Relaxed surfaces of MgIrBr6 (C2)

Miller indices refer to the conventional cell with roughly a = 6.5 Å, b = 11.3 Å, c = 6.6 Å, beta = 109.2°. A slab's termination, or an adsorbate's site, needn't be the most stable one. Unless it was free, the lattice is the bulk crystal's, which may come from another functional.

A (001) slab (12 Br, 2 Ir and 2 Mg atoms, net moment 2 μB), relaxed in r2SCAN:
16
Lattice="6.5273 0 0 -3.2636 5.6678 0 0 0 23.4415" pbc="T T F"
Br 2.214 2.056 7.167
Br -1.246 3.727 7.174
Br 2.307 5.551 7.159
Mg -0.001 1.878 8.603
Ir 3.261 3.781 8.624
Br 4.312 2.054 10.07
Br 1.241 3.736 10.052
Br -2.304 5.555 10.074
Br 0.052 2.054 13.372
Br 3.123 3.736 13.39
Br 0.14 5.555 13.367
Mg 4.364 1.878 14.838
Ir 1.102 3.781 14.817
Br 2.149 2.056 16.274
Br -0.918 3.727 16.267
Br 2.056 5.551 16.282

A (11-2) slab (24 Br, 4 Ir and 4 Mg atoms, net moment 3.9 μB), relaxed in r2SCAN with the first 15 atoms held:
32
Lattice="6.5403 0 0 -1.106 11.2922 0 0 0 27.952" pbc="T T F"
Mg 1.597 8.674 11.382
Br 2.596 6.213 11.474
Br 5.005 1.223 12.171
Ir 4.88 10.242 12.412
Br -0.604 8.007 12.691
Br 1.656 3.013 13.372
Br 2.858 9.413 13.601
Br 4.715 4.434 14.267
Mg 5.96 2.109 14.487
Br -0.687 10.941 14.58
Br 1.722 5.951 15.277
Ir 2.703 3.677 15.517
Br 3.759 1.443 15.797
Br 4.913 7.741 16.478
Br 0.681 2.848 16.707
Br 0.239 4.699 7.307
Br 3.259 6.496 7.89
Mg 4.741 4.719 8.799
Br 0.36 7.706 9.21
Br 2.732 3.308 9.404
Ir 1.482 5.508 9.366
Br 3.803 9.607 10.251
Br -0.322 4.573 10.804
Br 0.348 10.996 11.149
Br 1.442 9.205 17.341
Mg 2.674 6.857 17.609
Br 3.657 4.383 17.702
Br 4.959 10.686 18.303
Ir -0.587 8.507 18.619
Br 0.445 6.215 18.857
Br 3.923 7.653 19.812
Br 0.414 9.122 20.723

A (101) slab (36 Br, 6 Ir and 6 Mg atoms, net moment 5.9 μB), relaxed in r2SCAN:
48
Lattice="10.6764 0 0 0 11.3357 0 0 0 27.3682" pbc="T T F"
Br 0.039 3.394 7.107
Br 0.197 11.214 7.454
Br 7.541 9.192 8.832
Br 8.281 1.792 8.969
Ir 0.133 1.907 8.995
Br 7.735 5.673 8.969
Br 2.533 1.911 9.119
Mg 9.855 9.955 9.392
Br 10.347 7.661 10.34
Br 0.008 3.794 10.6
Ir 7.845 7.488 10.671
Mg 8.028 3.744 10.756
Br 5.398 7.47 10.911
Br 5.284 0.131 10.984
Br 0.06 0.331 10.993
Br 5.374 3.608 10.954
Br 8.167 5.799 12.436
Br 7.972 9.265 12.429
Ir 5.363 1.894 12.746
Br 7.849 1.974 12.738
Mg 5.334 9.465 12.696
Br 2.896 1.936 12.768
Br 2.698 9.304 12.841
Br 2.583 5.779 12.898
Br 5.486 0.111 14.47
Br 5.371 3.636 14.528
Br 0.219 7.642 14.63
Ir 2.705 7.562 14.623
Br 5.172 7.603 14.6
Mg 2.735 3.798 14.672
Br 10.578 0.131 14.932
Br 0.097 3.597 14.94
Br 2.785 5.798 16.384
Br 8.008 5.999 16.376
Br 2.694 9.276 16.414
Br 2.671 1.802 16.457
Mg 0.041 9.412 16.612
Ir 0.223 1.82 16.697
Br 8.061 9.462 16.768
Br 8.398 1.993 17.028
Mg 8.89 4.287 17.976
Br 5.535 7.579 18.249
Br 0.333 0.005 18.399
Br 10.464 7.46 18.399
Ir 7.935 7.575 18.373
Br 0.527 3.524 18.536
Br 7.871 5.546 19.914
Br 8.029 9.062 20.261

A (111) slab (18 Br, 3 Ir and 3 Mg atoms, net moment 2.9 μB), relaxed in r2SCAN with the first 8 atoms held:
24
Lattice="6.5403 0 0 2.2033 9.7558 0 0 0 25.9697" pbc="T T F"
Br 7.208 3.196 11.62
Mg 1.623 0.722 11.78
Br 5.087 8.139 11.828
Br 3.86 1.519 12.973
Br 1.542 6.751 12.997
Ir 7.109 9.029 12.972
Br 0.378 0.243 14.065
Br 4.883 5.057 14.35
Br 3.052 4.201 7.305
Br 6.558 2.488 8.091
Mg 5.076 4.352 8.813
Br 7.092 5.829 9.196
Ir 1.798 3.648 9.436
Br 2.92 1.45 9.546
Br 3.583 4.767 10.764
Br 8.186 9.406 10.751
Br 6.141 8.572 15.216
Br 1.801 3.719 15.393
Mg 7.1 6.087 15.39
Br 4.823 2.362 16.513
Br 2.809 6.86 16.545
Ir 3.833 4.558 16.578
Br 5.859 5.548 17.668
Br 2.828 4.183 18.738
